Relaxed structures: Im-3m Fe(110) on P63mc AlN(10-10)

11 cells of Fe(110) on 4 of AlN(10-10), with [3-3-1] along [1-210]; the film is strained by +0.6% and −3.3% in the plane and +1.5% along its normal. The learned potential PET-MAD placed the film on the substrate, for up to three pairs of terminations. DFT then relaxed up to 6 Å on each side of the interface, with the rest of the substrate held and the rest of the film rigid, and the same atoms of each slab alone.

The interface (Al56Fe66N56), relaxed in r2SCAN+rVV10:
178
Lattice="6.2031 0 0 0 9.9436 0 0 0 43.2" pbc="T T F"
N 3.1 3.088 6.953
N 6.202 3.088 6.953
N 3.1 8.06 6.953
N 6.202 8.06 6.953
Al 3.099 4.838 7.149
Al 6.2 4.838 7.149
Al 3.099 9.81 7.149
Al 6.2 9.81 7.149
Al 1.55 2.504 7.72
Al 4.652 2.504 7.72
Al 1.55 7.476 7.72
Al 4.652 7.476 7.72
N 1.548 0.605 7.782
N 4.65 0.605 7.782
N 1.548 5.576 7.782
N 4.65 5.576 7.782
N 1.55 3.065 9.593
N 4.651 3.065 9.593
Al 1.55 4.949 9.629
Al 4.651 4.949 9.629
N 1.55 8.037 9.593
N 4.651 8.037 9.593
Al 1.55 9.921 9.629
Al 4.651 9.921 9.629
N 3.1 0.586 10.479
N 6.202 0.586 10.479
Al 3.101 2.49 10.475
Al 6.202 2.49 10.475
N 3.1 5.558 10.479
N 6.202 5.558 10.479
Al 3.101 7.461 10.475
Al 6.202 7.461 10.475
N 0 3.066 12.273
N 3.102 3.066 12.273
Al 0 4.963 12.273
Al 3.102 4.963 12.273
N 0 8.038 12.273
N 3.102 8.038 12.273
Al 0 9.935 12.273
Al 3.102 9.935 12.273
N 1.551 0.58 13.169
N 4.652 0.58 13.169
Al 1.551 2.478 13.169
Al 4.652 2.478 13.169
N 1.551 5.552 13.169
N 4.652 5.552 13.169
Al 1.551 7.449 13.169
Al 4.652 7.449 13.169
N 1.551 3.066 14.96
N 4.652 3.066 14.96
Al 1.551 4.963 14.96
Al 4.652 4.963 14.96
N 1.551 8.038 14.96
N 4.652 8.038 14.96
Al 1.551 9.935 14.96
Al 4.652 9.935 14.96
N 0 0.58 15.855
N 3.102 0.58 15.855
Al 0 2.478 15.855
Al 3.102 2.478 15.855
N 0 5.552 15.855
N 3.102 5.552 15.855
Al 0 7.449 15.855
Al 3.102 7.449 15.855
N 0 3.066 17.645
N 3.102 3.066 17.645
Al 0 4.963 17.645
Al 3.102 4.963 17.645
N 0 8.038 17.645
N 3.102 8.038 17.645
Al 0 9.935 17.645
Al 3.102 9.935 17.645
N 1.551 0.58 18.541
N 4.652 0.58 18.541
Al 1.551 2.478 18.541
Al 4.652 2.478 18.541
N 1.551 5.552 18.541
N 4.652 5.552 18.541
Al 1.551 7.449 18.541
Al 4.652 7.449 18.541
N 1.548 3.067 20.325
N 4.653 3.066 20.325
Al 1.551 4.967 20.339
Al 4.655 4.965 20.333
N 1.552 8.046 20.323
N 4.656 8.045 20.323
Al 4.654 9.941 20.349
Al 1.548 9.942 20.353
Al 0 2.477 21.215
Al 3.099 2.476 21.207
N 3.109 5.557 21.228
N 6.2 5.559 21.234
Al 0.004 7.454 21.209
Al 3.104 7.451 21.203
N 3.104 0.583 21.264
N 6.198 0.584 21.276
N 3.1 3.083 22.978
N 6.2 3.087 22.99
Al 3.112 4.974 23.034
Al 6.2 4.975 23.044
N 0.005 8.062 22.988
N 3.108 8.057 22.979
Al 3.1 0.004 23.081
Al 6.201 0.002 23.108
Al 1.552 2.508 23.9
Al 4.643 2.522 23.885
N 1.558 5.581 23.856
Al 1.563 7.455 23.891
Al 4.653 7.458 23.866
N 1.551 0.608 23.983
N 4.66 5.548 23.965
N 4.641 0.585 24.076
Fe 1.705 5.559 25.811
Fe 2.792 0.198 25.891
Fe 0.636 1.091 25.949
Fe 4.082 4.68 25.857
Fe 5.024 9.23 25.937
Fe 0.1 3.679 26.047
Fe 5.622 6.547 26.039
Fe 4.554 1.937 26.185
Fe 2.377 2.916 26.245
Fe 3.325 7.47 26.169
Fe 1.083 8.344 26.198
Fe 5.952 5.145 28.047
Fe 4.827 0.601 28.112
Fe 2.587 1.513 28.124
Fe 0.324 2.419 28.111
Fe 4.269 3.377 28.105
Fe 2.001 4.28 28.096
Fe 3.698 6.041 28.06
Fe 1.429 6.924 28.097
Fe 5.371 7.879 28.078
Fe 3.106 8.793 28.101
Fe 0.863 9.7 28.109
Fe 4.543 1.995 30.142
Fe 2.288 2.898 30.145
Fe 0.03 3.804 30.133
Fe 3.977 4.708 30.137
Fe 1.719 5.609 30.142
Fe 5.666 6.508 30.125
Fe 3.407 7.409 30.131
Fe 1.153 8.313 30.143
Fe 5.104 9.211 30.149
Fe 2.852 0.176 30.154
Fe 0.595 1.085 30.154
Fe 4.823 0.635 32.19
Fe 2.567 1.539 32.19
Fe 0.311 2.443 32.19
Fe 4.259 3.347 32.19
Fe 2.003 4.251 32.19
Fe 5.95 5.155 32.19
Fe 3.695 6.059 32.19
Fe 1.439 6.963 32.19
Fe 5.386 7.867 32.19
Fe 3.131 8.771 32.19
Fe 0.875 9.675 32.19
Fe 2.849 0.183 34.239
Fe 0.593 1.087 34.239
Fe 4.541 1.991 34.239
Fe 2.285 2.895 34.239
Fe 0.029 3.799 34.239
Fe 3.977 4.703 34.239
Fe 1.721 5.607 34.239
Fe 5.668 6.511 34.239
Fe 3.413 7.415 34.239
Fe 1.157 8.319 34.239
Fe 5.104 9.223 34.239
Fe 4.823 0.635 36.288
Fe 2.567 1.539 36.288
Fe 0.311 2.443 36.288
Fe 4.259 3.347 36.288
Fe 2.003 4.251 36.288
Fe 5.95 5.155 36.288
Fe 3.695 6.059 36.288
Fe 1.439 6.963 36.288
Fe 5.386 7.867 36.288
Fe 3.131 8.771 36.288
Fe 0.875 9.675 36.288

The strained slab of Im-3m Fe(110) alone (Fe66), relaxed in r2SCAN+rVV10:
66
Lattice="6.2031 0 0 0 9.9436 0 0 0 24" pbc="T T F"
Fe 2.873 0.279 6.894
Fe 0.617 1.183 6.894
Fe 4.564 2.087 6.894
Fe 2.309 2.991 6.894
Fe 0.053 3.895 6.894
Fe 4.001 4.799 6.894
Fe 1.745 5.703 6.894
Fe 5.692 6.607 6.894
Fe 3.437 7.511 6.894
Fe 1.181 8.415 6.894
Fe 5.128 9.319 6.894
Fe 4.846 0.731 8.926
Fe 2.591 1.635 8.926
Fe 0.335 2.539 8.926
Fe 4.283 3.443 8.926
Fe 2.027 4.347 8.926
Fe 5.974 5.251 8.926
Fe 3.719 6.155 8.926
Fe 1.463 7.059 8.926
Fe 5.41 7.963 8.926
Fe 3.155 8.867 8.926
Fe 0.899 9.771 8.926
Fe 2.873 0.279 10.972
Fe 0.617 1.183 10.972
Fe 4.564 2.087 10.972
Fe 2.309 2.991 10.972
Fe 0.053 3.895 10.972
Fe 4.001 4.799 10.972
Fe 1.745 5.703 10.972
Fe 5.692 6.607 10.972
Fe 3.437 7.511 10.972
Fe 1.181 8.415 10.972
Fe 5.128 9.319 10.972
Fe 4.846 0.731 13.024
Fe 2.591 1.635 13.024
Fe 0.335 2.539 13.024
Fe 4.283 3.443 13.024
Fe 2.027 4.347 13.024
Fe 5.974 5.251 13.024
Fe 3.719 6.155 13.024
Fe 1.463 7.059 13.024
Fe 5.41 7.963 13.024
Fe 3.155 8.867 13.024
Fe 0.899 9.771 13.024
Fe 2.873 0.279 15.073
Fe 0.617 1.183 15.073
Fe 4.564 2.087 15.073
Fe 2.309 2.991 15.073
Fe 0.053 3.895 15.073
Fe 4.001 4.799 15.073
Fe 1.745 5.703 15.073
Fe 5.692 6.607 15.073
Fe 3.437 7.511 15.073
Fe 1.181 8.415 15.073
Fe 5.128 9.319 15.073
Fe 4.846 0.731 17.122
Fe 2.591 1.635 17.122
Fe 0.335 2.539 17.122
Fe 4.283 3.443 17.122
Fe 2.027 4.347 17.122
Fe 5.974 5.251 17.122
Fe 3.719 6.155 17.122
Fe 1.463 7.059 17.122
Fe 5.41 7.963 17.122
Fe 3.155 8.867 17.122
Fe 0.899 9.771 17.122
